Relaxed structures: amorphous Si50B44Al6 oxide

A learned potential made each cell by melting and quenching, and DFT then relaxed it at 0 K.

A cell of the glass, with its volume free (Al2B16O63Si18), relaxed in r2SCAN+rVV10:
99
Lattice="11.4864 0 0 0 11.4864 0 0 0 11.4864" pbc="T T T"
O 7.226 8.785 0.139
O 9.022 10.397 0.081
B 2.212 9.317 0.311
O 2.727 3.377 0.561
O 7.508 4.559 0.738
O 11.12 7.595 0.728
O 0.994 5.328 0.763
O 10.1 0.822 0.864
O 2.222 0.838 1.07
B 9.28 11.251 1.106
O 4.618 1.699 1.404
Si 3.076 2.153 1.545
O 2.036 9.489 1.643
O 6.713 0.679 1.701
Si 0.447 6.543 1.66
B 5.884 1.769 1.853
Si 7.116 4.317 2.291
O 8.72 11.077 2.34
O 6.364 2.901 2.444
O 1.643 7.276 2.449
B 7.539 0.176 2.674
B 2.087 8.566 2.653
O 3.915 4.811 2.824
O 6.182 5.53 2.808
O 10.931 5.96 2.791
O 2.746 2.541 3.089
O 8.452 4.257 3.203
B 4.878 5.735 3.204
Si 2.89 4.004 3.794
O 2.598 8.888 3.847
O 1.417 4.642 3.887
O 7.189 0.269 3.989
B 9.241 3.47 3.993
O 4.546 6.787 3.962
Si 11.408 5.186 4.126
O 8.938 2.189 4.351
O 10.425 3.963 4.463
Al 3.408 7.736 4.795
Si 7.833 1.271 5.074
O 3.504 4.061 5.272
O 11.427 6.212 5.39
O 4.808 1.028 5.459
B 3.654 0.363 5.732
O 6.746 2.301 5.698
O 3.695 10.469 5.792
O 2.462 1.003 5.967
B 5.432 2.117 6.005
O 2.427 6.881 6.075
O 4.406 8.284 6.245
O 8.427 0.375 6.277
B 4.269 4.183 6.416
B 4.592 9.661 6.406
Si 0.918 6.51 6.623
O 4.863 3.024 6.852
O 4.456 5.337 7.081
O 5.609 10.14 7.146
Al 3.817 6.898 7.296
O 0.44 7.828 7.434
Si 2.131 1.192 7.543
O 1.133 5.232 7.582
O 1.547 2.664 7.813
Si 8.664 0.361 7.866
O 1.111 0.077 8.085
O 3.601 0.826 8.18
O 10.027 11.054 8.16
O 8.738 1.884 8.397
O 10.642 3.723 8.43
Si 0.765 3.925 8.463
B 0.16 8.109 8.741
Si 6.122 10.229 8.669
O 7.486 11.074 8.66
O 3.449 7.437 8.865
Si 11.412 10.938 8.966
O 6.356 8.714 9.194
O 0.21 9.374 9.237
Si 9.448 3.026 9.282
B 4 0.415 9.416
O 11.294 7.067 9.569
O 5.026 11.011 9.584
O 8.3 4.075 9.732
O 1.263 4.076 9.978
O 7.092 6.387 10.335
O 11.3 0.283 10.355
O 3.34 0.949 10.489
Si 3.465 7.202 10.457
O 9.253 8.364 10.5
O 10.114 2.349 10.596
Si 6.402 7.837 10.569
O 3.196 5.649 10.808
Si 8.081 5.21 10.868
Si 10.321 7.217 10.86
O 2.334 10.429 11.016
B 10.518 1.141 11.078
O 9.554 5.829 11.143
O 4.9 7.624 11.097
O 2.339 8.084 11.215
Si 2.058 4.607 11.275
B 8.487 9.192 11.279
B 2.609 0.232 11.397

A cell of the glass, with its volume free (Al3B15O63Si18), relaxed in r2SCAN+rVV10:
99
Lattice="11.1191 0 0 0 11.1191 0 0 0 11.1191" pbc="T T T"
O 1.428 6.347 0.038
B 10.051 7.902 0.049
O 6.004 4.579 0.282
B 5.863 9.439 0.275
Si 3.038 3.034 0.519
O 9.908 6.722 0.688
O 9.775 9.117 0.673
O 3.716 7.16 0.834
O 2.336 10.395 0.903
O 5.738 8.333 1.05
O 1.545 3.191 1.182
Si 8.384 9.598 1.343
Si 2.219 6.816 1.386
B 4.82 7.454 1.543
Al 5.718 3.543 1.607
O 4.062 3.168 1.754
O 8.091 11.084 1.807
O 6.764 2.233 1.918
O 8.337 5.202 2.117
Si 9.801 5.908 2.065
O 1.646 8.134 2.096
O 10.869 4.756 2.217
Si 1.882 9.766 2.287
Si 1.253 4.209 2.398
O 2.212 5.541 2.41
O 7.974 8.577 2.515
Si 7.013 0.87 2.693
O 4.983 6.895 2.79
O 0.396 10.221 2.825
O 5.972 4.731 3.042
O 5.685 0.041 3.131
O 0.137 1.409 3.332
O 9.863 6.948 3.327
O 2.948 10.142 3.442
Si 7.53 5.087 3.504
B 5.033 5.752 3.495
B 11.004 0.073 3.616
O 1.376 3.416 3.811
Si 8.517 7.735 3.798
O 7.87 1.121 4.057
B 1.011 2.13 4.08
O 7.45 6.559 4.195
Al 4.371 10.734 4.188
O 8.153 3.962 4.443
O 4.497 5.455 4.682
O 10.235 10.864 4.698
O 8.751 8.683 5.049
O 1.528 1.483 5.169
B 7.334 0.802 5.259
O 3.868 1.136 5.378
O 6.183 1.411 5.646
O 3.495 7.427 5.564
O 4.674 9.774 5.605
B 8.609 3.865 5.728
Si 9.229 10.091 5.673
B 4.134 6.245 5.756
B 2.535 1.144 5.964
O 9.595 2.957 6.008
O 7.922 10.989 6.053
B 4.968 1.598 6.168
Si 3.781 8.774 6.472
O 8.067 4.689 6.675
O 4.501 5.797 6.995
O 2.345 9.344 6.995
O 9.907 9.776 7.101
O 2.352 0.751 7.227
O 4.815 2.233 7.322
O 0.771 3.017 7.362
Si 10.312 2.714 7.464
O 4.588 8.25 7.803
O 10.011 1.206 7.915
O 2.974 3.559 7.947
B 4.276 3.208 8.122
B 1.637 3.729 8.143
Si 2.104 10.514 8.117
Si 8.612 4.938 8.198
O 9.245 6.428 8.205
Si 4.378 6.745 8.348
Si 10.186 10.784 8.338
O 9.674 3.766 8.501
O 0.592 10.521 8.756
O 5.125 3.753 9.016
O 2.93 6.513 9.018
B 9.221 7.518 8.99
O 1.146 4.62 9.062
O 8.089 8.324 9.084
O 7.51 4.8 9.321
O 3.139 10.439 9.291
O 5.483 6.337 9.437
O 9.004 10.511 9.48
Si 5.989 4.839 9.844
O 10.275 7.862 9.812
B 8.174 9.494 9.769
Si 2.173 5.472 9.997
O 3.153 4.403 10.714
O 3.273 1.692 10.812
Al 3.432 11.066 10.865
O 7.383 9.525 11.028
O 5.105 10.439 11.103
